Relaxed point defects in ZnBeTe2 (P-4m2)

Each is one defect in a periodic cell, named by the atoms that it adds and removes. Nearby atoms may have rearranged, and its site needn't be the most stable one. Unless it was free, the lattice is the bulk crystal's, which may come from another functional.

Rh in place of one Zn atom (Be12RhTe24Zn11, charge -3), loosely relaxed in r2SCAN+rVV10:
48
Lattice="-4.1325 -8.265 -5.8986 4.1325 -8.265 5.8986 -8.265 4.1325 5.8986" pbc="T T T"
Be -2.144 -10.374 -2.953
Be -6.13 -6.161 -2.969
Be -2.137 -6.143 -2.966
Te -2.05 -12.457 -1.61
Te -6.201 -8.255 -1.594
Te -2.076 -8.254 -1.634
Te -6.2 -4.101 -1.58
Te -2.04 -4.075 -1.594
Zn -8.382 -4.114 -0.086
Zn -4.115 -8.274 -0.027
Zn -0.055 -8.261 0.001
Zn -4.111 -4.088 -0.022
Zn -0.029 -12.503 0.068
Zn -0.016 -4.013 0.077
Te -0.001 -14.534 1.601
Te -4.131 -10.341 1.554
Te -0.023 -10.331 1.565
Te -8.316 -6.181 1.571
Te -4.162 -6.191 1.571
Te -0.045 -6.194 1.566
Te -8.306 -2.062 1.579
Te -4.122 -2.035 1.593
Te -0.007 -1.987 1.613
Be -6.2 -10.411 2.943
Be -2.07 -10.329 2.932
Be -6.248 -6.22 2.929
Be -2.088 -6.217 2.942
Be -2.01 -2.075 2.934
Be -6.217 -2.042 2.925
Be 2.033 -10.261 2.967
Be 2.017 -6.275 2.955
Te -6.275 -12.415 4.263
Te -6.25 -8.297 4.276
Te -2.078 -8.271 4.297
Te 2.151 -8.262 4.285
Te -2.08 -4.157 4.308
Te -6.233 -4.135 4.289
Te -6.226 0.021 4.296
Zn 0.116 -8.261 5.8
Rh -8.246 -12.402 5.884
Zn -4.169 -8.26 5.866
Zn -4.145 -4.165 5.895
Zn 0.024 -4.171 5.874
Zn -4.147 -0.008 5.892
Te -4.151 -6.215 7.489
Te 0.043 -6.231 7.465
Te -4.16 -2.086 7.47
Be -2.027 -6.152 8.833

Rh in place of one Zn atom (Be12RhTe24Zn11, charge -2, atomic moments summing to 0.8 μB), loosely relaxed in r2SCAN+rVV10:
48
Lattice="-4.1325 -8.265 -5.8986 4.1325 -8.265 5.8986 -8.265 4.1325 5.8986" pbc="T T T"
Be -6.129 -6.198 -2.97
Be -2.087 -6.167 -2.953
Be -2.122 -10.349 -2.939
Te -2.058 -12.448 -1.619
Te -6.207 -8.261 -1.582
Te -2.056 -8.253 -1.604
Te -6.17 -4.127 -1.602
Te -2.049 -4.096 -1.596
Zn -8.314 -4.119 -0.072
Zn -0.029 -12.516 0.044
Zn -4.116 -8.265 -0.02
Zn -0.019 -8.265 0.011
Zn -4.111 -4.098 -0.007
Zn -0.022 -4.01 0.064
Te -0.015 -10.36 1.549
Te -4.115 -10.336 1.55
Te 0.04 -14.563 1.599
Te -8.308 -6.175 1.579
Te -4.153 -6.193 1.579
Te -0.029 -6.179 1.562
Te -8.278 -2.062 1.575
Te -4.133 -2.04 1.599
Te -0.028 -1.981 1.647
Be -6.179 -10.366 2.918
Be -2.058 -10.342 2.927
Be 2.034 -10.3 2.941
Be 2.034 -6.263 2.939
Be -6.237 -6.203 2.934
Be -2.077 -6.214 2.941
Be -6.213 -2.036 2.939
Be -2.047 -2.08 2.965
Te -6.199 -12.371 4.246
Te -6.241 -8.28 4.276
Te -2.085 -8.278 4.287
Te 2.073 -8.286 4.256
Te -2.076 -4.16 4.312
Te -6.221 -4.124 4.293
Te -6.227 0.036 4.304
Zn 0.064 -8.266 5.828
Zn -4.165 -8.257 5.867
Zn -4.143 -4.153 5.895
Zn 0.024 -4.162 5.875
Zn -4.153 0.004 5.899
Te -4.14 -6.203 7.484
Te 0.044 -6.222 7.467
Te -4.147 -2.079 7.47
Be -2.03 -6.145 8.83
Rh -4.125 -4.171 11.747

Rh in place of one Zn atom (Be12RhTe24Zn11, atomic moments summing to 2.3 μB), loosely relaxed in r2SCAN+rVV10:
48
Lattice="-4.1325 -8.265 -5.8986 4.1325 -8.265 5.8986 -8.265 4.1325 5.8986" pbc="T T T"
Rh -4.136 -8.263 -5.889
Be -6.208 -6.199 -2.944
Te -2.072 -12.401 -1.604
Te -6.2 -8.267 -1.599
Te -2.069 -8.267 -1.603
Te -6.202 -4.13 -1.601
Te -2.077 -4.128 -1.595
Zn -4.135 -8.263 -0.004
Zn -8.267 -4.138 0
Zn -4.143 -4.133 0.002
Te -0.004 -14.427 1.606
Te -4.128 -10.33 1.585
Te -0.004 -10.323 1.588
Te -8.26 -6.201 1.59
Te -4.13 -6.201 1.588
Te 0.003 -6.197 1.589
Te -8.266 -2.072 1.594
Te -4.134 -2.065 1.587
Te -0.003 -2.091 1.61
Be -6.192 -10.323 2.943
Be -2.065 -10.33 2.948
Be -10.32 -6.201 2.95
Be -6.191 -6.2 2.947
Be -2.062 -6.2 2.947
Be -6.195 -2.067 2.947
Be -10.325 -2.064 2.954
Be -2.076 -2.069 2.956
Te -6.188 -12.398 4.283
Te -6.195 -8.263 4.301
Te -2.062 -8.263 4.298
Te 2.055 -8.264 4.277
Te -6.198 -4.134 4.298
Te -2.064 -4.138 4.301
Te -6.198 -0.002 4.3
Zn -8.269 -8.254 5.88
Zn -4.128 -8.274 5.9
Zn 0.01 -8.264 5.892
Zn -8.265 -4.126 5.886
Zn -4.132 -4.143 5.899
Zn 0.001 -4.131 5.894
Zn -8.267 0.002 5.886
Zn -4.132 -0.007 5.901
Te -4.132 -6.206 7.489
Te 0.001 -6.198 7.483
Te -4.124 -2.073 7.486
Be -6.198 -6.21 8.836
Be -2.063 -6.208 8.84
Be -6.191 -2.059 8.834

Rh in place of one Zn atom (Be12RhTe24Zn11, charge +2, atomic moments summing to 0.8 μB), loosely relaxed in r2SCAN+rVV10:
48
Lattice="-4.1325 -8.265 -5.8986 4.1325 -8.265 5.8986 -8.265 4.1325 5.8986" pbc="T T T"
Rh -4.144 -8.261 -5.886
Be -6.272 -6.231 -2.907
Te -2.069 -12.39 -1.596
Te -6.206 -8.27 -1.582
Te -2.067 -8.273 -1.556
Te -6.241 -4.152 -1.593
Te -2.106 -4.154 -1.596
Zn -4.138 -12.39 0.003
Zn -4.149 -8.265 0.024
Zn -4.168 -4.153 0.014
Zn -8.309 -4.145 0.035
Te -0.015 -14.501 1.608
Te 0.006 -10.362 1.612
Te -4.126 -10.345 1.609
Te -8.261 -6.213 1.594
Te -4.118 -6.204 1.603
Te 0.03 -6.187 1.603
Te -8.275 -2.071 1.587
Te -4.145 -2.078 1.58
Te -0.004 -2.022 1.605
Be -6.216 -10.285 2.915
Be -6.177 -6.195 2.948
Be -2.044 -6.186 2.947
Be -6.205 -2.086 2.947
Be -2.066 -10.349 2.963
Be -10.269 -6.165 2.98
Be -10.284 -2.11 2.984
Be -2.126 -2.042 2.978
Te -6.283 -12.416 4.279
Te -6.165 -8.269 4.295
Te -2.001 -8.266 4.28
Te 2.134 -8.272 4.274
Te -6.2 -4.14 4.295
Te -2.046 -4.122 4.285
Te -6.219 -0.015 4.29
Zn -8.235 -8.276 5.843
Zn -4.081 -8.296 5.873
Zn 0.032 -8.273 5.927
Zn -8.239 -4.142 5.9
Zn -4.131 -4.136 5.868
Zn -8.28 0.006 5.857
Zn -4.158 0.009 5.882
Te -4.132 -6.217 7.452
Te -0.016 -6.195 7.486
Te -4.114 -2.063 7.462
Be -6.163 -6.283 8.801
Be -2.109 -6.266 8.805
Be -6.144 -2.001 8.8

Rh in place of one Zn atom (Be12RhTe24Zn11, charge +2, atomic moments summing to 0.8 μB), relaxed in HSE06:
48
Lattice="-4.1325 -8.265 -5.8986 4.1325 -8.265 5.8986 -8.265 4.1325 5.8986" pbc="T T T"
Be -6.276 -6.239 -2.909
Te -2.073 -12.385 -1.615
Te -6.211 -8.273 -1.592
Te -2.064 -8.277 -1.57
Te -6.251 -4.159 -1.616
Te -2.112 -4.161 -1.611
Zn -4.139 -12.383 0
Zn -4.147 -8.273 0.029
Zn -4.177 -4.154 0.016
Zn -8.309 -4.144 0.04
Rh -0.009 0.003 0.009
Te -0.013 -14.535 1.619
Te -4.131 -10.351 1.636
Te 0.012 -10.366 1.634
Te -8.258 -6.211 1.609
Te -4.114 -6.207 1.617
Te 0.038 -6.18 1.625
Te -8.275 -2.067 1.601
Te -4.142 -2.078 1.599
Te -0.004 -1.992 1.609
Be -6.225 -10.282 2.919
Be -6.176 -6.195 2.944
Be -2.043 -6.185 2.945
Be -6.206 -2.088 2.943
Be -2.065 -10.35 2.965
Be -10.265 -6.161 2.975
Be -10.279 -2.117 2.983
Be -2.127 -2.039 2.976
Te -6.31 -12.416 4.267
Te -6.168 -8.266 4.278
Te -1.998 -8.264 4.262
Te 2.162 -8.275 4.271
Te -6.198 -4.14 4.275
Te -2.046 -4.12 4.266
Te -6.212 -0.017 4.269
Zn -8.237 -8.28 5.845
Zn -8.272 0.006 5.85
Zn -4.084 -8.292 5.867
Zn 0.026 -8.271 5.936
Zn -8.234 -4.142 5.902
Zn -4.13 -4.129 5.865
Zn -4.16 0.014 5.887
Te -4.134 -6.216 7.459
Te -0.021 -6.183 7.506
Te -4.115 -2.059 7.472
Be -6.154 -6.288 8.804
Be -2.119 -6.269 8.805
Be -6.135 -2 8.805

Rh in place of one Zn atom (Be12RhTe24Zn11, charge +1, atomic moments summing to 1.5 μB), relaxed in HSE06:
48
Lattice="-4.1325 -8.265 -5.8986 4.1325 -8.265 5.8986 -8.265 4.1325 5.8986" pbc="T T T"
Be -6.223 -6.247 -2.948
Te -2.083 -12.396 -1.631
Te -6.215 -8.273 -1.593
Te -2.056 -8.268 -1.586
Te -6.203 -4.161 -1.64
Te -2.091 -4.15 -1.617
Zn -4.138 -8.259 0.008
Zn -8.282 -8.25 0.01
Zn -8.26 -4.127 0.007
Zn -4.156 -4.14 0.005
Te 0.041 -14.543 1.608
Te 0.001 -10.371 1.6
Te -4.126 -10.334 1.601
Te -8.266 -6.188 1.609
Te -4.129 -6.197 1.609
Te 0.02 -6.177 1.619
Te -8.25 -2.058 1.602
Te -4.151 -2.069 1.605
Te -0.047 -1.99 1.626
Be -6.191 -10.286 2.924
Be -2.067 -10.348 2.942
Be -6.191 -6.183 2.949
Be -2.062 -6.197 2.946
Be -10.306 -6.163 2.955
Be -10.273 -2.097 2.967
Be -6.201 -2.059 2.958
Be -2.127 -2.056 2.977
Te -6.214 -12.35 4.287
Te -6.182 -8.251 4.277
Te -2.048 -8.273 4.265
Te 2.074 -8.308 4.282
Te -6.197 -4.123 4.286
Te -2.065 -4.133 4.278
Te -6.202 0.019 4.288
Zn -8.256 -8.298 5.847
Zn -4.113 -8.263 5.887
Zn -0.01 -8.27 5.911
Rh 4.126 -8.275 5.89
Zn -8.243 -4.136 5.906
Zn -4.135 -4.126 5.891
Zn -0.008 -4.128 5.895
Zn -8.273 0.03 5.868
Te -4.13 -6.196 7.493
Te -0.008 -6.191 7.503
Te -4.118 -2.059 7.497
Be -6.189 -6.253 8.814
Be -2.088 -6.196 8.844
Be -6.16 -2.055 8.834

Rh in place of one Zn atom (Be12RhTe24Zn11, atomic moments summing to 2.3 μB), relaxed in HSE06:
48
Lattice="-4.1325 -8.265 -5.8986 4.1325 -8.265 5.8986 -8.265 4.1325 5.8986" pbc="T T T"
Rh -4.135 -8.264 -5.891
Be -6.201 -6.201 -2.947
Te -2.069 -12.403 -1.618
Te -6.2 -8.267 -1.615
Te -2.067 -8.268 -1.615
Te -6.207 -4.134 -1.614
Te -2.073 -4.129 -1.614
Zn -4.133 -8.265 -0.004
Zn -8.278 -4.13 -0.001
Zn -4.138 -4.13 -0.002
Te -0.001 -14.457 1.613
Te -4.131 -10.333 1.604
Te 0.001 -10.332 1.607
Te -8.264 -6.199 1.603
Te -4.129 -6.198 1.603
Te 0.007 -6.193 1.605
Te -8.269 -2.065 1.608
Te -4.132 -2.064 1.604
Te -0.001 -2.068 1.614
Be -6.197 -10.332 2.946
Be -2.065 -10.333 2.948
Be -10.324 -6.201 2.948
Be -6.194 -6.202 2.945
Be -2.06 -6.2 2.947
Be -6.197 -2.068 2.946
Be -10.328 -2.066 2.952
Be -2.07 -2.068 2.951
Te -6.209 -12.401 4.278
Te -6.197 -8.268 4.282
Te -2.062 -8.265 4.281
Te 2.073 -8.265 4.277
Te -6.201 -4.135 4.281
Te -2.067 -4.136 4.284
Te -6.198 -0.001 4.281
Zn -8.266 -8.269 5.888
Zn -4.13 -8.267 5.894
Zn 0.01 -8.263 5.894
Zn -8.265 -4.13 5.895
Zn -4.135 -4.135 5.894
Zn 0 -4.134 5.895
Zn -8.266 0.01 5.888
Zn -4.133 0.001 5.894
Te -4.131 -6.2 7.501
Te 0.003 -6.197 7.504
Te -4.126 -2.066 7.499
Be -6.193 -6.203 8.841
Be -2.066 -6.203 8.842
Be -6.188 -2.066 8.84

Rh in place of one Zn atom (Be12RhTe24Zn11, charge -1, atomic moments summing to 1.6 μB), relaxed in HSE06:
48
Lattice="-4.1325 -8.265 -5.8986 4.1325 -8.265 5.8986 -8.265 4.1325 5.8986" pbc="T T T"
Be -6.166 -6.199 -2.959
Be -2.108 -6.18 -2.959
Be -2.11 -10.346 -2.926
Te -2.048 -12.424 -1.606
Te -6.218 -8.257 -1.592
Te -2.064 -8.252 -1.615
Te -6.202 -4.132 -1.611
Te -2.068 -4.116 -1.601
Zn 0.008 -12.468 0.035
Zn -0.012 -8.267 0.015
Zn -4.126 -8.243 -0.017
Rh -12.227 -4.252 0.005
Zn -8.329 -4.113 -0.049
Zn -4.136 -4.112 0.002
Zn -0.02 -4.067 0.051
Te -0.008 -14.547 1.588
Te -4.092 -10.315 1.562
Te 0.018 -10.345 1.607
Te -8.311 -6.173 1.597
Te -4.14 -6.188 1.609
Te 0.008 -6.195 1.616
Te -8.296 -2.059 1.595
Te -4.146 -2.052 1.622
Te -0.07 -2.062 1.715
Be -6.169 -10.309 2.871
Be -2.048 -10.336 2.943
Be -6.228 -6.19 2.935
Be -6.227 -2.041 2.942
Be 2.076 -10.298 2.975
Be -2.063 -6.213 2.955
Be 2.079 -6.242 2.971
Be -2.098 -2.091 3.012
Te -6.175 -12.346 4.148
Te -6.214 -8.265 4.258
Te -2.049 -8.277 4.289
Te 2.175 -8.269 4.325
Te -2.084 -4.167 4.322
Te -6.222 -4.121 4.277
Te -6.234 0.035 4.282
Zn -4.142 -8.266 5.872
Zn 0.083 -8.274 5.854
Zn 0.019 -4.151 5.895
Zn -4.159 -4.143 5.903
Zn -4.166 0.022 5.891
Te -4.141 -6.208 7.493
Te 0.028 -6.22 7.486
Te -4.142 -2.055 7.477
Be -2.047 -6.171 8.805

Rh in place of one Zn atom (Be12RhTe24Zn11, charge -2, atomic moments summing to 0.8 μB), relaxed in HSE06:
48
Lattice="-4.1325 -8.265 -5.8986 4.1325 -8.265 5.8986 -8.265 4.1325 5.8986" pbc="T T T"
Be -6.118 -6.198 -2.978
Be -2.099 -6.166 -2.957
Be -2.126 -10.353 -2.944
Te -2.056 -12.446 -1.627
Te -6.208 -8.261 -1.603
Te -2.062 -8.255 -1.623
Te -6.184 -4.13 -1.619
Te -2.053 -4.095 -1.612
Zn -8.324 -4.113 -0.066
Zn -0.016 -12.523 0.047
Zn -4.123 -8.261 -0.021
Zn -0.022 -8.265 0.008
Zn -4.121 -4.105 -0.011
Zn -0.02 -4.005 0.062
Te 0.039 -14.585 1.596
Te -0.014 -10.362 1.564
Te -4.112 -10.332 1.566
Te -8.306 -6.175 1.595
Te -4.152 -6.192 1.596
Te -0.026 -6.175 1.579
Te -8.281 -2.061 1.596
Te -4.128 -2.047 1.614
Te -0.024 -1.966 1.65
Be -6.179 -10.371 2.919
Be -2.057 -10.34 2.929
Be 2.038 -10.292 2.943
Be 2.036 -6.264 2.944
Be -6.237 -6.206 2.933
Be -2.077 -6.215 2.941
Be -6.211 -2.036 2.936
Be -2.036 -2.082 2.961
Te -6.212 -12.37 4.24
Te 2.079 -8.283 4.249
Te -6.231 -8.282 4.261
Te -2.083 -8.277 4.279
Te -2.078 -4.161 4.298
Te -6.22 -4.126 4.272
Te -6.223 0.036 4.284
Zn 0.069 -8.268 5.838
Zn -4.161 -8.258 5.877
Zn 0.02 -4.165 5.885
Zn -4.148 -4.146 5.894
Zn -4.151 0.01 5.895
Te -4.137 -6.2 7.499
Te 0.044 -6.223 7.489
Te -4.148 -2.072 7.486
Be -2.029 -6.139 8.834
Rh -4.13 -4.179 11.734

Rh in place of one Zn atom (Be12RhTe24Zn11, charge +3), relaxed in HSE06:
48
Lattice="-4.1325 -8.265 -5.8986 4.1325 -8.265 5.8986 -8.265 4.1325 5.8986" pbc="T T T"
Be -6.301 -6.253 -2.939
Te -6.226 -4.17 -1.652
Te -2.096 -12.351 -1.626
Te -6.2 -8.28 -1.625
Te -2.079 -8.276 -1.603
Te -2.122 -4.185 -1.632
Zn -4.158 -12.36 0.001
Zn -4.153 -8.269 0.019
Zn -4.173 -4.165 0.007
Rh -0.023 -0.006 0.006
Zn -8.213 -4.148 0.07
Te -0.024 -14.495 1.518
Te 0 -2.034 1.527
Te 0.012 -10.335 1.649
Te -8.225 -6.223 1.607
Te -4.106 -6.208 1.608
Te 0.044 -6.195 1.643
Te -8.25 -2.06 1.599
Te -4.152 -2.088 1.585
Te -4.148 -10.343 1.651
Be -6.148 -6.176 2.947
Be -2.046 -6.175 2.944
Be -10.236 -6.149 2.941
Be -10.267 -2.13 2.937
Be -2.143 -2.036 2.946
Be -2.075 -10.338 2.964
Be -6.228 -10.237 2.951
Be -6.191 -2.094 2.953
Te -2.024 -8.25 4.26
Te -6.152 -8.23 4.293
Te -6.192 -4.135 4.285
Te -2.049 -4.106 4.254
Te -6.185 -0.032 4.281
Te -6.28 -12.401 4.365
Te 2.11 -8.254 4.354
Zn -8.245 -8.188 5.803
Zn -8.271 -0.079 5.798
Zn -4.084 -8.264 5.9
Zn -8.243 -4.133 5.877
Zn -4.125 -4.116 5.873
Zn -4.131 -0.003 5.892
Zn -0.069 -8.251 5.988
Te -4.136 -6.188 7.501
Te -0.062 -6.15 7.526
Te -4.107 -2.063 7.511
Be -6.16 -6.296 8.821
Be -6.132 -1.97 8.822
Be -2.141 -6.276 8.858

Rh in place of one Zn atom (Be12RhTe24Zn11, charge -3), relaxed in HSE06:
48
Lattice="-4.1325 -8.265 -5.8986 4.1325 -8.265 5.8986 -8.265 4.1325 5.8986" pbc="T T T"
Be -2.148 -10.372 -2.957
Be -6.118 -6.162 -2.978
Be -2.14 -6.146 -2.967
Te -2.054 -12.455 -1.625
Te -6.201 -8.256 -1.618
Te -2.079 -8.255 -1.639
Te -6.209 -4.105 -1.598
Te -2.05 -4.076 -1.61
Zn -8.389 -4.113 -0.087
Zn -4.127 -8.276 -0.024
Zn -0.044 -8.264 -0.001
Zn -4.122 -4.099 -0.021
Zn -0.03 -12.514 0.068
Zn -0.021 -4.003 0.069
Te 0.006 -14.552 1.602
Te -4.129 -10.34 1.576
Te -0.02 -10.335 1.577
Te -8.315 -6.18 1.586
Te -4.161 -6.195 1.591
Te -0.04 -6.188 1.577
Te -8.304 -2.066 1.596
Te -4.121 -2.043 1.606
Te -0.003 -1.968 1.612
Be -6.203 -10.415 2.946
Be -2.065 -10.33 2.933
Be -6.249 -6.222 2.928
Be -2.083 -6.219 2.941
Be -2.001 -2.076 2.926
Be -6.215 -2.041 2.922
Be 2.036 -10.254 2.97
Be 2.019 -6.283 2.962
Te -6.294 -12.414 4.26
Te -6.247 -8.297 4.262
Te -2.083 -8.272 4.286
Te 2.165 -8.265 4.286
Te -2.081 -4.158 4.291
Te -6.226 -4.134 4.266
Te -6.226 0.021 4.277
Zn 0.12 -8.26 5.81
Rh -8.25 -12.399 5.881
Zn -4.172 -8.26 5.877
Zn -4.148 -4.155 5.894
Zn 0.022 -4.171 5.883
Zn -4.144 -0.002 5.884
Te -4.148 -6.205 7.503
Te 0.045 -6.228 7.488
Te -4.161 -2.079 7.485
Be -2.027 -6.144 8.837

Br in place of one Te atom (Be12BrTe23Zn12, charge -1), relaxed in r2SCAN+rVV10:
48
Lattice="-4.1325 -8.265 -5.8986 4.1325 -8.265 5.8986 -8.265 4.1325 5.8986" pbc="T T T"
Br -4.112 -6.21 -3.516
Be -2.189 -10.258 -3.03
Be -6.196 -6.198 -2.665
Be -2.037 -6.177 -2.639
Te -2.158 -12.348 -1.761
Te -6.233 -8.315 -1.47
Te -2.008 -8.32 -1.505
Te -6.23 -4.068 -1.483
Te -2.031 -4.043 -1.494
Zn -4.084 -12.405 -0.018
Zn -4.102 -8.264 0.035
Zn -8.345 -4.09 0.044
Zn 0.032 -8.448 0.108
Zn -4.122 -4.069 0.057
Zn 0.019 -3.937 0.12
Te 0.006 -10.674 1.46
Te -0.056 -6.196 1.497
Te -0.048 -1.734 1.486
Te -4.07 -10.348 1.578
Te -8.301 -6.162 1.607
Te -4.125 -6.17 1.595
Te -8.378 -2.027 1.653
Te -4.158 -2.017 1.654
Be -1.973 -10.373 2.91
Be -6.112 -10.328 2.918
Be -6.193 -6.16 2.934
Be 1.954 -6.212 2.882
Be -2.005 -2.033 2.934
Be -2.05 -6.203 2.952
Be -6.255 -2.041 2.989
Te -6.179 -12.402 4.249
Te 1.992 -8.318 4.171
Te -6.14 -8.231 4.223
Te -2.034 -8.292 4.286
Te -6.208 -4.124 4.328
Te -2.038 -4.128 4.295
Te -6.221 0.031 4.333
Zn -8.344 -11.355 5.432
Zn -8.318 -8.98 5.508
Zn -4.13 -8.267 5.875
Zn 0.045 -8.26 5.891
Zn -4.109 -4.118 5.891
Zn -4.187 0.001 5.963
Te -4.092 -6.203 7.464
Te 0.136 -6.195 7.51
Te -4.141 -2.073 7.515
Be -6.244 -6.262 8.749
Be -2 -6.198 8.827

Br in place of one Te atom (Be24BrTe47Zn24, charge +1), relaxed in r2SCAN+rVV10:
96
Lattice="0 8.265 11.7972 8.265 -12.3975 0 8.265 12.3975 0" pbc="T T T"
Zn 4.162 -0.021 0.007
Zn 8.27 -0.008 -0.001
Zn 12.379 -0.017 0.007
Zn 4.153 4.149 0.009
Zn 8.268 4.141 0.003
Zn 12.383 4.15 0.01
Zn 8.267 8.274 0.006
Br 8.245 -10.328 1.617
Te 8.265 -6.224 1.617
Te 4.142 -2.076 1.589
Te 8.264 -2.08 1.591
Te 12.389 -2.075 1.59
Te 4.126 2.064 1.584
Te 8.267 2.065 1.584
Te 12.413 2.063 1.58
Te 4.141 6.201 1.592
Te 8.264 6.208 1.593
Te 12.389 6.204 1.593
Te 8.266 10.358 1.617
Be 6.18 10.331 2.95
Be 6.18 -6.198 2.953
Be 10.35 -6.197 2.953
Be 6.202 -2.074 2.954
Be 10.326 -2.071 2.952
Be 2.138 2.065 3.003
Be 6.204 2.065 2.96
Be 10.334 2.067 2.955
Be 14.422 2.066 2.983
Be 6.202 6.204 2.954
Be 10.326 6.204 2.954
Be 10.351 10.328 2.951
Te 6.204 -4.14 4.31
Te 10.333 -4.137 4.308
Te 2.054 0.005 4.297
Te 6.205 -0.006 4.301
Te 10.332 -0.002 4.3
Te 14.485 0.007 4.295
Te 2.06 4.126 4.301
Te 6.206 4.136 4.303
Te 10.333 4.136 4.302
Te 14.481 4.126 4.3
Te 6.205 8.272 4.306
Te 10.332 8.271 4.308
Zn 8.267 -4.127 5.897
Zn 4.145 0.008 5.893
Zn 8.267 0.007 5.892
Zn 12.391 0.009 5.89
Zn 4.149 4.124 5.902
Zn 8.269 4.126 5.9
Zn 12.389 4.12 5.897
Zn 4.136 8.262 5.896
Zn 8.267 8.26 5.901
Zn 12.399 8.26 5.897
Zn 8.267 12.407 5.923
Zn 8.268 16.531 5.924
Te 8.264 -6.187 7.49
Te 8.266 -2.062 7.479
Te 4.129 2.059 7.497
Te 8.263 2.056 7.492
Te 12.401 2.058 7.497
Te 4.126 6.198 7.49
Te 8.265 6.193 7.484
Te 12.407 6.193 7.487
Te 4.141 10.332 7.478
Te 8.264 10.327 7.486
Te 12.387 10.332 7.477
Te 8.264 14.467 7.503
Be 6.196 -2.061 8.818
Be 10.334 -2.063 8.822
Be 6.201 2.068 8.85
Be 10.328 2.07 8.848
Be 6.201 6.189 8.846
Be 10.332 6.188 8.844
Be 6.201 10.332 8.848
Be 10.327 10.332 8.848
Be 2.063 6.195 8.853
Be 14.466 6.198 8.854
Be 6.198 14.467 8.86
Be 10.331 14.468 8.859
Te 6.179 -0.019 10.204
Te 10.357 -0.017 10.202
Te 2.07 4.137 10.216
Te 6.2 4.126 10.21
Te 10.337 4.127 10.212
Te 14.468 4.138 10.215
Te 2.096 8.286 10.205
Te 6.205 8.261 10.198
Te 10.337 8.261 10.198
Te 14.444 8.291 10.203
Te 6.203 12.396 10.208
Te 10.335 12.397 10.208
Zn 8.265 0.135 11.7
Zn 8.268 20.538 11.703
Zn 4.136 4.13 11.795
Zn 8.268 4.126 11.795
Zn 12.399 4.131 11.796

Br in place of one Te atom (Be24BrTe47Zn24, atomic moments summing to 0.5 μB), relaxed in r2SCAN+rVV10:
96
Lattice="0 8.265 11.7972 8.265 -12.3975 0 8.265 12.3975 0" pbc="T T T"
Zn 8.263 -4.243 0.027
Zn 4.129 0.003 0.025
Zn 8.26 -0.016 0.015
Zn 12.397 0.008 0.022
Zn 4.137 4.142 0.009
Zn 12.394 4.142 0.007
Zn 8.265 4.158 0.01
Zn 8.264 8.436 0.07
Te 8.259 -6.43 1.487
Te 8.257 10.611 1.476
Te 4.117 -2.062 1.6
Te 8.258 -2.117 1.581
Te 12.404 -2.06 1.595
Te 4.071 2.075 1.616
Te 8.262 2.07 1.596
Te 12.454 2.079 1.616
Te 4.131 6.2 1.585
Te 12.394 6.201 1.587
Te 8.259 6.253 1.563
Br 8.255 -10.314 2.114
Be 6.223 -6.236 2.901
Be 10.297 -6.235 2.898
Be 6.19 -2.081 2.945
Be 10.327 -2.083 2.941
Be 6.206 6.216 2.938
Be 10.313 6.215 2.933
Be 6.265 10.358 2.891
Be 10.25 10.359 2.887
Be 6.18 2.076 2.958
Be 10.342 2.071 2.955
Be 2.116 2.07 3.14
Be 14.411 2.07 3.14
Te 6.213 -4.167 4.273
Te 10.316 -4.168 4.273
Te 2.071 -0.025 4.35
Te 6.201 -0.001 4.296
Te 10.327 -0.006 4.294
Te 6.199 4.148 4.304
Te 10.326 4.145 4.298
Te 6.221 8.286 4.271
Te 10.307 8.286 4.267
Te 14.454 -0.026 4.353
Te 2.082 4.164 4.362
Te 14.445 4.168 4.365
Zn 12.385 8.25 5.844
Zn 4.142 8.251 5.849
Zn 8.264 -4.133 5.883
Zn 4.146 0.014 5.907
Zn 8.264 0.001 5.891
Zn 12.378 0.008 5.912
Zn 8.264 4.138 5.899
Zn 12.358 4.147 5.928
Zn 4.16 4.161 5.934
Zn 8.265 8.259 5.883
Zn 8.263 12.406 5.932
Zn 8.263 16.547 5.937
Te 4.157 10.317 7.443
Te 12.354 10.32 7.434
Te 8.26 -6.177 7.507
Te 8.262 -2.069 7.478
Te 4.125 2.075 7.495
Te 8.262 2.069 7.487
Te 12.395 2.072 7.496
Te 4.129 6.228 7.508
Te 8.262 6.205 7.493
Te 12.385 6.223 7.499
Te 8.257 10.321 7.496
Te 8.259 14.47 7.513
Be 6.127 -2.068 8.773
Be 10.387 -2.071 8.791
Be 6.191 2.089 8.841
Be 10.329 2.089 8.843
Be 6.194 10.326 8.85
Be 10.318 10.327 8.846
Be 2.053 6.2 8.868
Be 6.198 6.206 8.863
Be 10.319 6.206 8.864
Be 14.458 6.199 8.858
Be 6.192 14.48 8.876
Be 10.325 14.476 8.873
Te 6.141 -0.013 10.144
Te 10.387 -0.007 10.149
Te 2.052 4.144 10.224
Te 6.204 4.134 10.215
Te 10.321 4.134 10.216
Te 14.476 4.151 10.225
Te 2.103 8.301 10.183
Te 6.193 8.271 10.223
Te 10.331 8.273 10.223
Te 14.41 8.307 10.165
Te 6.2 12.393 10.207
Te 10.332 12.391 10.209
Zn 8.25 -3.22 11.407
Zn 8.262 -0.36 11.595
Zn 4.128 4.145 11.796
Zn 12.398 4.145 11.795
